Relaxed surfaces of LuAsTe (Pnma)

Miller indices refer to the conventional cell with roughly a = 18.2 Å, b = 4.0 Å, c = 4.0 Å. A slab's termination, or an adsorbate's site, needn't be the most stable one. Unless it was free, the lattice is the bulk crystal's, which may come from another functional.

A (100) slab (4 As, 4 Lu and 4 Te atoms), relaxed in r2SCAN:
12
Lattice="4.0101 0 0 0 4.0197 0 0 0 30.9814" pbc="T T F"
Te 1.003 1.056 7.474
Lu 3.008 3.058 8.667
As 3.008 1.191 10.94
As 1.003 2.85 11.026
Lu 1.003 0.944 13.285
Te 3.008 2.962 14.354
Te 1.003 0.952 16.627
Lu 3.008 2.954 17.696
As 3.008 0.84 19.956
As 1.003 3.201 20.041
Lu 1.003 1.048 22.315
Te 3.008 3.066 23.508

A (111) slab (16 As, 16 Lu and 16 Te atoms), relaxed in r2SCAN:
48
Lattice="5.6779 0 0 2.8322 18.2368 0 0 0 26.2394" pbc="T T F"
Te 5.711 11.517 7.84
As 4.461 17.331 7.952
Te 2.863 13.945 8.233
Lu 2.871 10.678 8.366
Te 2.885 1.456 8.485
Lu 5.711 14.727 8.818
As 1.328 8.176 9.16
As 4.392 8.181 9.163
Lu 5.709 1.054 9.361
Te 5.641 4.392 9.357
Lu 2.847 5.755 9.913
As 4.303 16.84 10.356
As 7.121 16.823 10.485
Lu 5.712 10.185 10.845
Te 2.877 11.218 11.132
Te 5.724 13.315 11.344
Lu 2.896 14.416 11.41
As 1.417 7.679 11.605
As 4.294 7.679 11.603
Lu 2.83 0.665 11.975
Te 5.677 1.787 12.126
Te 2.835 4.008 12.29
Lu 5.678 5.125 12.493
As 7.124 16.49 12.981
As 4.273 16.448 13.258
Lu 2.887 9.576 13.747
Te 5.729 10.693 13.95
Te 2.887 12.914 14.113
Lu 5.735 14.036 14.265
As 1.469 7.023 14.635
As 4.27 7.022 14.636
Lu 5.668 0.285 14.829
Te 2.84 1.387 14.895
Te 5.687 3.483 15.108
Lu 2.852 4.517 15.395
As 4.276 16.115 15.755
As 7.093 16.099 15.883
Lu 5.717 8.946 16.327
Te 2.923 10.309 16.883
Lu 2.855 13.647 16.879
As 1.558 6.526 17.079
As 4.172 6.521 17.076
Lu 5.686 18.211 17.421
Te 5.679 13.245 17.755
Lu 5.693 4.023 17.873
Te 5.701 0.757 18.006
As 6.936 15.607 18.288
Te 2.853 3.185 18.399

A (111) slab (24 As, 24 Lu and 24 Te atoms), relaxed in r2SCAN:
72
Lattice="5.6779 0 0 2.8322 18.2368 0 0 0 31.8481" pbc="T T F"
Te 5.715 11.538 7.763
As 4.472 17.374 8.003
Te 2.87 13.989 8.204
Lu 2.874 10.661 8.26
Te 2.91 1.487 8.546
Lu 5.718 14.747 8.793
As 1.308 8.125 9.055
As 4.414 8.13 9.059
Lu 5.727 1.084 9.437
Te 5.646 4.357 9.39
Lu 2.848 5.709 9.895
As 4.347 16.851 10.404
As 7.093 16.841 10.554
Lu 5.714 10.159 10.728
Te 2.88 11.214 11.021
Te 5.732 13.308 11.29
Lu 2.905 14.403 11.403
As 1.438 7.651 11.552
As 4.277 7.651 11.552
Lu 2.834 0.69 12.066
Te 5.683 1.822 12.208
Te 2.84 4.035 12.352
Lu 5.682 5.116 12.544
As 7.127 16.472 13.039
As 4.272 16.427 13.278
Lu 2.879 9.53 13.568
Te 5.722 10.635 13.737
Te 2.893 12.906 14.082
Lu 5.742 13.986 14.249
As 1.293 7.126 14.622
As 4.446 7.128 14.625
Lu 5.673 0.279 14.832
Te 2.845 1.353 14.971
Te 5.691 3.614 15.285
Lu 2.854 4.637 15.44
As 4.2 16.067 15.792
As 7.21 15.988 16.056
Lu 5.724 9.181 16.408
Te 2.887 10.204 16.563
Te 5.733 12.465 16.877
Lu 2.905 13.538 17.016
As 1.607 6.692 17.226
As 4.132 6.689 17.223
Lu 5.668 18.068 17.599
Te 5.685 0.911 17.766
Te 2.856 3.182 18.111
Lu 5.699 4.288 18.28
As 7.138 15.628 18.57
As 4.283 15.583 18.809
Lu 2.896 8.702 19.304
Te 5.738 9.782 19.496
Te 2.895 11.995 19.64
Lu 5.743 13.127 19.782
As 1.462 6.166 20.296
As 4.301 6.167 20.296
Lu 2.827 17.651 20.445
Te 2.846 0.509 20.558
Te 5.697 2.604 20.827
Lu 2.864 3.659 21.12
As 4.317 15.213 21.294
As 7.063 15.203 21.444
Lu 5.73 8.109 21.953
Lu 2.851 12.734 22.411
Te 2.932 9.46 22.458
As 1.592 5.693 22.793
As 4.164 5.688 22.789
Lu 5.692 17.307 23.055
Te 5.668 12.33 23.302
Lu 5.704 3.157 23.588
Te 2.862 18.065 23.644
As 6.937 14.68 23.845
Te 2.863 2.28 24.085

A (211) slab (16 As, 16 Lu and 16 Te atoms), relaxed in r2SCAN:
48
Lattice="5.6779 0 0 -0.0136 18.8881 0 0 0 25.8699" pbc="T T F"
Te 5.599 4.011 7.648
Te 2.964 13.452 7.648
As 4.198 7.133 8.114
As 4.366 16.579 8.114
Lu 2.756 4.653 8.445
Lu 0.129 14.097 8.445
Te 2.9 9.325 9.255
Te 5.659 18.77 9.262
Lu 0.082 8.639 9.939
Lu 2.8 18.08 9.938
Te 2.768 2.374 10.332
Te 0.12 11.816 10.332
As 1.422 6.158 10.412
As 4.231 6.155 10.41
As 1.462 15.602 10.408
As 4.332 15.598 10.41
Lu 5.623 3.653 10.793
Lu 2.941 13.097 10.794
Lu 2.911 7.799 12.403
Lu 5.65 17.243 12.401
As 1.509 5.23 12.832
As 1.377 14.674 12.833
Te 0.07 8.834 12.873
Te 2.812 18.28 12.873
Te 5.662 1.52 12.997
As 4.223 5.124 13.038
Te 2.907 10.962 12.997
As 4.342 14.568 13.037
Lu 2.821 2.555 13.467
Lu 0.069 11.999 13.469
Lu 0.109 6.701 15.077
Lu 2.778 16.145 15.076
As 1.502 4.199 15.46
As 4.31 4.196 15.458
Te 2.964 7.981 15.538
As 1.386 13.644 15.46
As 4.256 13.64 15.462
Te 5.598 17.427 15.538
Lu 5.651 1.715 15.931
Lu 2.919 11.162 15.932
Te 2.832 1.029 16.615
Te 0.06 10.472 16.608
Lu 2.976 5.701 17.424
Lu 5.589 15.146 17.425
As 1.534 3.221 17.756
As 1.352 12.663 17.756
Te 0.133 6.343 18.222
Te 2.755 15.791 18.222

A (211) slab (16 As, 16 Lu and 16 Te atoms), relaxed in r2SCAN:
48
Lattice="5.6779 0 0 -0.0136 18.8881 0 0 0 24.7818" pbc="T T F"
Te 2.852 2.569 7.516
Te 0.005 12.077 7.577
Lu 0.013 1.831 7.97
Lu 2.845 11.245 8.035
Te 0.012 4.942 8.376
Te 2.844 14.346 8.446
As 1.272 8.6 8.54
As 4.427 8.597 8.538
As 1.252 17.934 8.524
As 4.432 17.935 8.524
Lu 2.85 5.918 8.95
Lu 0.004 15.292 8.966
Lu 2.853 0.984 10.317
Lu 0.007 10.451 10.419
Te 0.014 1.978 10.789
As 1.573 7.776 10.88
As 4.127 7.777 10.88
Te 2.846 11.406 10.857
As 1.571 17.273 10.921
As 4.113 17.274 10.922
Te 2.852 4.104 11.281
Te 0.006 13.546 11.351
Lu 0.013 5.162 11.529
Lu 2.844 14.58 11.6
Lu 0.015 0.041 13.182
Lu 2.846 9.459 13.252
Te 2.854 1.075 13.431
Te 0.007 10.517 13.501
Te 0.013 3.215 13.925
As 1.286 6.845 13.901
As 4.41 6.844 13.902
As 1.275 16.236 13.861
As 4.41 16.236 13.86
Te 2.845 12.643 13.992
Lu 2.852 4.17 14.363
Lu 0.006 13.637 14.465
Lu 0.009 8.703 15.832
Lu 2.841 18.217 15.815
As 1.587 6.021 16.242
As 4.11 6.024 16.244
Te 0.016 0.276 16.335
As 1.594 15.575 16.257
As 4.091 15.575 16.257
Te 2.848 9.679 16.406
Lu 0.015 3.376 16.747
Lu 2.846 12.79 16.811
Te 2.854 2.545 17.205
Te 0.007 12.052 17.266

A (211) slab (24 As, 24 Lu and 24 Te atoms), relaxed in r2SCAN:
72
Lattice="5.6779 0 0 -0.0136 18.8881 0 0 0 30.197" pbc="T T F"
Te 2.859 2.605 7.509
Te 0.013 12.104 7.566
Lu 0.02 1.849 7.959
Lu 2.852 11.277 8.029
Te 0.019 4.959 8.37
As 1.275 8.617 8.505
As 4.433 8.616 8.505
Te 2.851 14.373 8.463
As 1.25 17.966 8.487
As 4.447 17.966 8.488
Lu 2.858 5.926 8.918
Lu 0.011 15.33 8.97
Lu 2.86 0.995 10.287
Lu 0.014 10.467 10.386
Te 0.021 2.018 10.783
As 1.577 7.772 10.85
As 4.136 7.773 10.851
Te 2.852 11.439 10.858
As 1.572 17.269 10.906
As 4.124 17.27 10.906
Te 2.858 4.124 11.266
Te 0.012 13.565 11.342
Lu 0.019 5.155 11.548
Lu 2.851 14.575 11.644
Lu 0.021 0.013 13.053
Lu 2.853 9.423 13.135
Te 2.86 1.07 13.35
Te 0.014 10.485 13.42
As 1.289 16.256 13.85
As 1.293 6.859 13.884
As 4.417 6.858 13.885
As 4.41 16.255 13.851
Te 0.019 3.262 14.037
Te 2.852 12.674 14.112
Lu 2.858 4.239 14.334
Lu 0.012 13.654 14.422
Lu 2.847 18.148 15.775
Lu 0.015 8.675 15.863
Te 0.021 0.24 16.085
Te 2.853 9.652 16.16
As 1.58 6.056 16.313
As 4.134 6.056 16.312
As 1.571 15.546 16.347
As 4.127 15.547 16.347
Te 2.859 2.429 16.777
Te 0.013 11.844 16.847
Lu 0.02 3.491 17.062
Lu 2.852 12.901 17.144
Lu 2.854 7.759 18.649
Lu 0.008 17.227 18.553
Te 0.014 8.791 18.931
Te 2.847 18.238 18.855
Te 0.02 1.475 19.339
As 1.296 5.142 19.347
As 4.415 5.142 19.346
As 1.287 14.533 19.291
As 4.413 14.532 19.291
Te 2.852 10.897 19.414
Lu 2.859 2.447 19.811
Lu 0.013 11.92 19.91
Lu 2.848 16.472 21.227
Lu 0.015 6.989 21.279
As 1.597 4.297 21.692
As 4.117 4.299 21.692
As 1.609 13.836 21.71
As 4.09 13.836 21.709
Te 0.009 17.43 21.734
Te 2.854 7.955 21.828
Lu 0.021 1.637 22.168
Lu 2.853 11.065 22.238
Te 2.86 0.81 22.631
Te 0.014 10.31 22.688

A (111) slab (16 As, 16 Lu and 16 Te atoms), relaxed in r2SCAN:
48
Lattice="5.6779 0 0 2.8322 18.2368 0 0 0 26.2192" pbc="T T F"
Te 5.686 2.678 7.834
As 6.939 8.456 7.953
Te 2.855 5.117 8.182
Lu 2.848 1.855 8.291
Te 5.683 10.82 8.506
Lu 5.683 5.858 8.801
As 4.467 17.496 9.062
As 6.927 17.51 9.055
Lu 2.859 10.4 9.37
Te 2.921 13.734 9.376
Lu 5.721 15.068 9.904
As 1.416 7.953 10.358
As 4.273 7.937 10.475
Lu 5.684 1.286 10.744
Te 2.84 2.333 11.078
Te 5.672 4.417 11.316
Lu 2.822 5.53 11.382
As 4.14 17.018 11.654
As 7.259 17.01 11.659
Lu 5.734 10.005 11.977
Te 2.887 11.122 12.141
Te 5.729 13.34 12.32
Lu 2.887 14.407 12.509
As 4.274 7.593 12.972
As 1.444 7.55 13.248
Lu 2.831 0.736 13.711
Te 5.668 1.803 13.899
Te 2.831 4.021 14.078
Lu 5.662 5.138 14.242
As 4.411 16.362 14.565
As 6.97 16.37 14.56
Lu 2.897 9.613 14.837
Te 5.724 10.726 14.903
Te 2.878 12.811 15.141
Lu 5.712 13.857 15.475
As 1.445 7.206 15.744
As 4.303 7.19 15.861
Lu 5.675 0.075 16.315
Te 2.798 1.409 16.844
Lu 2.86 4.743 16.849
As 4.084 15.884 17.157
As 7.301 15.87 17.164
Lu 5.714 9.285 17.418
Te 5.713 4.324 17.713
Lu 2.87 13.289 17.928
Te 2.863 10.027 18.037
As 4.458 6.687 18.266
Te 5.711 12.466 18.385

A (111) slab (24 As, 24 Lu and 24 Te atoms), relaxed in r2SCAN:
72
Lattice="5.6779 0 0 2.8322 18.2368 0 0 0 31.8278" pbc="T T F"
Te 5.694 2.676 7.717
As 6.943 8.527 7.999
Lu 2.857 1.873 8.197
Te 2.862 5.162 8.157
Te 5.67 10.871 8.558
Lu 5.691 5.914 8.77
As 4.465 17.463 9.027
As 6.945 17.474 9.02
Lu 2.853 10.46 9.448
Te 2.926 13.717 9.422
Lu 5.728 15.029 9.912
As 1.401 7.988 10.398
As 4.306 7.973 10.542
Lu 5.693 1.293 10.632
Te 2.847 2.361 10.969
Te 5.672 4.433 11.238
Lu 2.818 5.535 11.383
As 4.152 17.025 11.576
As 7.262 17.019 11.576
Lu 5.736 10.046 12.071
Te 2.889 11.163 12.231
Te 5.735 13.37 12.372
Lu 2.894 14.422 12.609
As 4.288 7.588 13.024
As 1.387 7.538 13.266
Lu 2.852 0.699 13.523
Te 5.687 1.762 13.67
Te 2.835 4.032 14.05
Lu 5.661 5.061 14.209
As 4.424 16.436 14.59
As 6.981 16.443 14.584
Lu 2.897 9.583 14.843
Te 5.727 10.705 14.98
Te 2.885 12.93 15.307
Lu 5.722 13.946 15.498
As 1.363 7.143 15.774
As 4.369 7.117 16.054
Lu 5.688 0.314 16.329
Te 2.847 1.329 16.521
Te 5.683 3.554 16.848
Lu 2.835 4.676 16.984
As 4.14 16.06 17.238
As 7.261 16.053 17.244
Lu 5.749 9.198 17.619
Te 2.897 10.227 17.778
Te 5.723 12.497 18.158
Lu 2.88 13.561 18.305
As 4.345 6.722 18.562
As 1.444 6.671 18.804
Lu 5.671 18.074 19.219
Te 5.675 0.889 19.456
Te 2.843 3.096 19.597
Lu 5.674 4.213 19.756
As 4.412 15.471 20.251
As 6.98 15.477 20.252
Lu 2.914 8.724 20.445
Te 5.738 9.826 20.59
Te 2.885 11.898 20.859
Lu 5.717 12.967 21.196
As 1.426 6.286 21.286
As 4.332 6.271 21.429
Lu 2.837 17.467 21.916
Te 2.806 0.542 22.406
Lu 2.88 3.8 22.379
As 4.099 15.033 22.8
As 7.297 15.022 22.808
Lu 5.719 8.346 23.058
Te 5.74 3.389 23.27
Lu 2.875 12.387 23.631
Te 2.87 9.098 23.671
As 4.467 5.732 23.829
Te 5.716 11.583 24.111
